Relaxed structures from a DFT study of Sc in place of Al at the 180° domain wall on (21-30) in wurtzite AlN

They can include metastable forms and reference structures, such as a clean host or a free molecule. Learned potentials proposed many of the starting structures, and made any amorphous part.

The defect with the wall at one place (Al107N108Sc), relaxed in r2SCAN+rVV10:
216
Lattice="9.9454 0 0 0 8.2116 0 -0.0002 2.931 27.5021" pbc="T T T"
N 2.646 0.241 0.375
N 7.618 0.24 0.375
Al 4.56 0.252 0.381
Al 9.533 0.252 0.38
N 0.159 1.983 0.713
Al 2.074 1.97 0.717
N 5.132 1.983 0.714
Al 7.046 1.97 0.717
N 2.642 5.527 1.395
Al 4.562 5.529 1.404
N 7.614 5.527 1.395
Al 9.534 5.53 1.402
N 0.172 7.278 1.707
Al 2.058 7.272 1.7
N 5.145 7.278 1.709
Al 7.031 7.272 1.7
N 2.656 2.59 2.387
Al 4.545 2.588 2.382
N 7.628 2.59 2.386
Al 9.518 2.588 2.38
N 0.17 4.34 2.72
Al 2.061 4.346 2.717
N 5.142 4.34 2.725
Al 7.033 4.346 2.718
N 2.651 7.866 3.397
Al 4.547 7.868 3.402
N 7.623 7.866 3.397
Al 9.519 7.868 3.4
N 0.165 1.413 3.733
Al 2.062 1.411 3.738
N 5.137 1.413 3.737
Al 7.034 1.411 3.738
N 2.652 4.931 4.412
Al 4.547 4.93 4.416
N 7.623 4.93 4.412
Al 9.519 4.931 4.41
N 0.164 6.689 4.746
Al 2.063 6.69 4.748
Al 7.035 6.69 4.749
N 5.137 6.69 4.75
N 2.651 1.998 5.428
Al 4.548 1.998 5.429
N 7.623 1.998 5.428
Al 9.521 1.997 5.423
N 0.165 3.756 5.753
Al 2.062 3.758 5.762
N 5.137 3.756 5.766
Al 7.033 3.757 5.763
N 2.65 7.277 6.442
Al 4.547 7.277 6.443
N 7.622 7.276 6.442
Al 9.52 7.276 6.438
N 0.164 0.822 6.773
Al 2.061 0.824 6.78
N 5.136 0.824 6.783
Al 7.034 0.824 6.781
Al 9.517 4.345 7.437
N 2.652 4.345 7.452
Al 4.548 4.344 7.457
N 7.62 4.345 7.454
N 0.164 6.098 7.786
Al 2.062 6.101 7.793
N 5.135 6.103 7.797
Al 7.032 6.102 7.795
N 2.648 1.411 8.475
Al 4.546 1.411 8.475
N 7.623 1.41 8.473
Al 9.522 1.409 8.463
N 0.162 3.174 8.775
Al 2.059 3.173 8.803
N 5.137 3.17 8.81
Al 7.033 3.17 8.806
N 2.65 6.687 9.486
Al 4.547 6.689 9.489
N 7.621 6.686 9.489
Al 9.518 6.679 9.476
N 0.162 8.428 9.803
Al 2.06 8.444 9.824
N 5.136 8.448 9.828
Al 7.032 8.447 9.824
N 2.658 3.769 10.49
Al 4.547 3.764 10.498
N 7.617 3.756 10.503
Al 9.519 3.759 10.46
N 0.158 5.518 10.847
Al 2.06 5.52 10.844
N 5.139 5.52 10.847
Al 7.035 5.517 10.847
N 2.658 9.023 11.519
Al 4.548 9.028 11.524
N 7.615 9.038 11.521
Al 9.518 9.024 11.484
N 0.211 2.543 11.709
Al 2.084 2.575 11.822
Al 7 2.583 11.85
N 5.103 2.586 11.859
N 2.655 6.113 12.532
Al 4.546 6.113 12.536
N 7.618 6.101 12.546
Al 9.519 6.145 12.537
N 0.155 7.9 12.879
Al 2.054 7.868 12.879
N 5.139 7.867 12.888
Al 7.033 7.863 12.88
N 2.598 3.174 13.561
Al 4.526 3.171 13.566
N 7.512 3.168 13.559
Sc 9.58 3.168 13.566
N 5.107 4.936 13.902
Al 6.999 4.936 13.907
Al 2.083 4.97 13.916
N 0.214 5.085 13.932
N 2.658 8.428 14.582
Al 4.539 8.442 14.59
N 7.622 8.444 14.582
Al 9.513 8.422 14.614
Al 2.101 1.965 14.928
N 5.081 1.988 14.909
Al 7.004 1.974 14.893
N 0.2 1.89 15.018
N 2.656 5.538 15.598
N 7.609 5.523 15.581
Al 4.561 5.551 15.588
Al 9.527 5.562 15.606
Al 2.064 7.263 15.928
N 5.136 7.279 15.926
Al 7.046 7.26 15.92
N 0.149 7.272 15.961
Al 0.288 2.583 16.732
N 2.204 2.594 16.7
Al 5.215 2.596 16.688
N 7.131 2.574 16.671
Al 2.758 4.326 17.029
N 4.672 4.336 17.019
Al 7.711 4.303 17.014
N 9.631 4.318 17.017
Al 0.259 7.882 17.726
N 2.18 7.877 17.705
Al 5.235 7.874 17.709
N 7.155 7.868 17.698
Al 2.771 9.617 18.023
N 4.653 9.62 18.024
Al 7.732 9.616 18.006
N 9.619 9.624 18.048
Al 0.273 4.933 18.689
N 2.164 4.939 18.696
Al 5.253 4.934 18.689
N 7.142 4.931 18.689
Al 2.761 6.694 19.028
N 4.653 6.687 19.032
Al 7.734 6.689 19.024
N 9.625 6.685 19.039
Al 0.274 10.214 19.73
N 2.171 10.213 19.715
Al 5.249 10.213 19.714
N 7.143 10.211 19.706
Al 2.759 3.76 20.047
N 4.656 3.761 20.044
Al 7.733 3.756 20.045
N 9.63 3.762 20.049
Al 0.273 7.275 20.73
N 2.17 7.277 20.725
Al 5.246 7.276 20.725
N 7.142 7.274 20.721
Al 2.759 9.036 21.063
N 4.657 9.035 21.061
Al 7.73 9.035 21.058
N 9.628 9.033 21.069
Al 0.272 4.345 21.739
N 2.169 4.346 21.738
Al 5.245 4.344 21.736
N 7.142 4.344 21.735
Al 2.759 6.104 22.076
N 4.656 6.102 22.075
Al 7.731 6.103 22.074
N 9.628 6.102 22.078
Al 0.271 9.622 22.76
N 2.169 9.623 22.756
Al 5.244 9.622 22.755
N 7.142 9.622 22.753
Al 2.759 3.171 23.086
N 4.655 3.171 23.088
Al 7.732 3.171 23.085
N 9.628 3.171 23.089
Al 0.272 6.689 23.767
N 2.169 6.688 23.767
Al 5.245 6.689 23.765
N 7.141 6.687 23.766
Al 2.76 8.445 24.102
N 4.656 8.446 24.106
Al 7.732 8.445 24.1
N 9.628 8.446 24.109
Al 0.273 3.756 24.785
N 2.164 3.761 24.778
Al 5.246 3.755 24.784
N 7.137 3.76 24.777
Al 2.761 5.513 25.122
N 4.651 5.511 25.116
Al 7.733 5.513 25.121
N 9.623 5.511 25.117
Al 0.275 9.041 25.804
N 2.161 9.035 25.795
Al 5.248 9.041 25.803
N 7.134 9.034 25.793
Al 2.745 10.783 26.099
N 4.665 10.786 26.107
Al 7.717 10.783 26.098
N 9.637 10.786 26.107
Al 0.26 6.131 26.786
N 2.175 6.118 26.789
Al 5.233 6.13 26.786
N 7.147 6.117 26.788
Al 2.747 7.849 27.122
Al 7.718 7.848 27.121
N 4.661 7.86 27.128
N 9.632 7.86 27.127

The defect with the wall at one place (Al107N108Sc), relaxed in r2SCAN+rVV10:
216
Lattice="9.9454 0 0 0 8.2116 0 -0.0002 2.931 27.5021" pbc="T T T"
N 2.646 0.241 0.375
N 7.618 0.241 0.375
Al 4.559 0.252 0.381
Al 9.532 0.252 0.38
N 0.158 1.983 0.712
Al 2.073 1.97 0.716
N 5.131 1.983 0.714
Al 7.045 1.97 0.716
N 2.642 5.528 1.395
Al 4.561 5.53 1.404
N 7.614 5.527 1.395
Al 9.534 5.53 1.402
N 0.172 7.278 1.708
Al 2.058 7.272 1.7
N 5.144 7.278 1.709
Al 7.03 7.272 1.7
N 2.655 2.59 2.386
Al 4.545 2.588 2.382
N 7.628 2.59 2.386
Al 9.518 2.588 2.38
N 0.17 4.341 2.72
Al 2.061 4.346 2.717
N 5.142 4.341 2.725
Al 7.033 4.346 2.718
N 2.651 7.866 3.397
Al 4.547 7.868 3.402
N 7.623 7.866 3.397
Al 9.52 7.868 3.4
N 0.165 1.413 3.733
Al 2.062 1.412 3.737
N 5.138 1.414 3.737
Al 7.035 1.412 3.738
N 2.652 4.931 4.412
Al 4.548 4.931 4.417
N 7.624 4.931 4.413
Al 9.52 4.931 4.41
N 0.165 6.69 4.746
Al 2.064 6.691 4.748
Al 7.036 6.691 4.749
N 5.138 6.69 4.751
N 2.652 1.999 5.428
Al 4.549 1.998 5.429
N 7.624 1.999 5.428
Al 9.522 1.998 5.423
N 0.166 3.757 5.753
Al 2.063 3.758 5.762
N 5.138 3.757 5.766
Al 7.034 3.758 5.764
N 2.651 7.278 6.442
Al 4.549 7.277 6.444
N 7.624 7.277 6.443
Al 9.522 7.277 6.439
N 0.166 0.823 6.773
Al 2.063 0.825 6.78
N 5.137 0.825 6.782
Al 7.035 0.825 6.781
Al 9.519 4.346 7.437
N 2.654 4.345 7.452
Al 4.55 4.345 7.457
N 7.622 4.345 7.455
N 0.165 6.098 7.787
Al 2.063 6.102 7.793
N 5.137 6.104 7.797
Al 7.034 6.103 7.795
N 2.65 1.413 8.474
Al 4.548 1.412 8.475
N 7.625 1.412 8.473
Al 9.524 1.41 8.463
N 0.164 3.176 8.775
Al 2.061 3.174 8.803
N 5.14 3.171 8.81
Al 7.035 3.171 8.808
N 2.652 6.688 9.486
Al 4.55 6.689 9.49
N 7.623 6.687 9.489
Al 9.52 6.68 9.477
N 0.165 8.429 9.801
Al 2.062 8.445 9.823
N 5.139 8.449 9.826
Al 7.035 8.448 9.824
N 2.661 3.77 10.491
Al 4.55 3.766 10.499
N 7.619 3.757 10.505
Al 9.521 3.762 10.46
N 0.16 5.52 10.849
Al 2.062 5.521 10.845
N 5.141 5.521 10.849
Al 7.038 5.519 10.849
N 2.662 9.023 11.516
Al 4.55 9.028 11.521
N 7.618 9.04 11.519
Al 9.52 9.025 11.481
N 0.215 2.543 11.707
Al 2.089 2.575 11.823
N 5.106 2.585 11.858
Al 7.004 2.584 11.855
N 2.657 6.116 12.534
Al 4.55 6.113 12.54
N 7.62 6.106 12.548
Al 9.523 6.146 12.541
N 0.159 7.905 12.878
Al 2.059 7.872 12.879
N 5.143 7.869 12.884
Al 7.037 7.87 12.881
N 2.595 3.166 13.563
Al 4.533 3.17 13.562
N 7.516 3.166 13.563
Sc 9.59 3.164 13.562
N 5.104 4.938 13.907
Al 7.002 4.936 13.902
Al 2.086 4.968 13.909
N 0.211 5.084 13.936
N 2.661 8.432 14.58
Al 4.546 8.436 14.586
Al 9.521 8.418 14.614
N 7.626 8.451 14.582
N 5.111 1.988 14.926
Al 7.003 1.987 14.935
Al 2.086 1.969 14.962
N 0.221 1.893 15.055
N 2.666 5.519 15.618
Al 4.545 5.525 15.619
N 7.625 5.51 15.598
Al 9.513 5.538 15.635
Al 2.067 7.264 15.92
N 5.132 7.268 15.918
Al 7.048 7.263 15.911
N 0.147 7.263 15.956
N 2.661 2.605 16.617
Al 4.564 2.613 16.608
N 7.612 2.588 16.604
Al 9.534 2.59 16.645
N 0.154 4.333 16.945
Al 2.072 4.33 16.939
N 5.139 4.343 16.94
Al 7.05 4.325 16.935
Al 0.259 7.884 17.717
N 2.175 7.871 17.698
Al 5.232 7.873 17.698
N 7.145 7.858 17.693
Al 2.753 9.597 18.045
N 4.668 9.606 18.038
Al 7.706 9.588 18.047
N 9.616 9.602 18.075
Al 0.256 4.941 18.727
N 2.175 4.94 18.715
Al 5.234 4.94 18.721
N 7.154 4.936 18.713
Al 2.76 6.685 19.021
N 4.647 6.689 19.028
Al 7.735 6.682 19.022
N 9.62 6.688 19.037
Al 0.273 10.212 19.723
N 2.164 10.215 19.714
Al 5.244 10.211 19.708
N 7.131 10.213 19.716
Al 2.758 3.761 20.04
N 4.649 3.755 20.045
Al 7.731 3.757 20.041
N 9.622 3.754 20.052
Al 0.271 7.279 20.729
N 2.168 7.279 20.72
Al 5.244 7.28 20.723
N 7.14 7.278 20.718
Al 2.756 9.035 21.064
N 4.652 9.037 21.062
Al 7.729 9.034 21.065
N 9.626 9.035 21.073
Al 0.271 4.343 21.743
N 2.167 4.344 21.736
Al 5.243 4.342 21.738
N 7.139 4.343 21.736
Al 2.755 6.103 22.071
N 4.653 6.102 22.071
Al 7.727 6.102 22.071
N 9.625 6.101 22.075
Al 0.269 9.622 22.761
N 2.167 9.623 22.756
Al 5.241 9.622 22.755
N 7.139 9.623 22.756
Al 2.757 3.172 23.086
N 4.653 3.171 23.088
Al 7.729 3.171 23.086
N 9.625 3.171 23.091
Al 0.27 6.689 23.766
N 2.167 6.687 23.765
Al 5.242 6.689 23.763
N 7.139 6.687 23.764
Al 2.758 8.444 24.101
N 4.654 8.446 24.106
Al 7.73 8.444 24.102
N 9.626 8.445 24.109
Al 0.271 3.756 24.786
N 2.162 3.761 24.778
Al 5.244 3.755 24.784
N 7.135 3.76 24.778
Al 2.759 5.513 25.12
N 4.649 5.511 25.115
Al 7.731 5.513 25.12
N 9.622 5.511 25.116
Al 0.274 9.04 25.804
N 2.16 9.034 25.794
Al 5.246 9.04 25.802
N 7.132 9.034 25.794
Al 2.744 10.783 26.099
N 4.663 10.785 26.107
Al 7.716 10.783 26.099
N 9.635 10.785 26.107
Al 0.259 6.131 26.785
N 2.174 6.118 26.788
Al 5.231 6.13 26.785
N 7.146 6.118 26.788
Al 2.745 7.849 27.122
Al 7.717 7.848 27.122
N 4.659 7.86 27.127
N 9.631 7.86 27.127
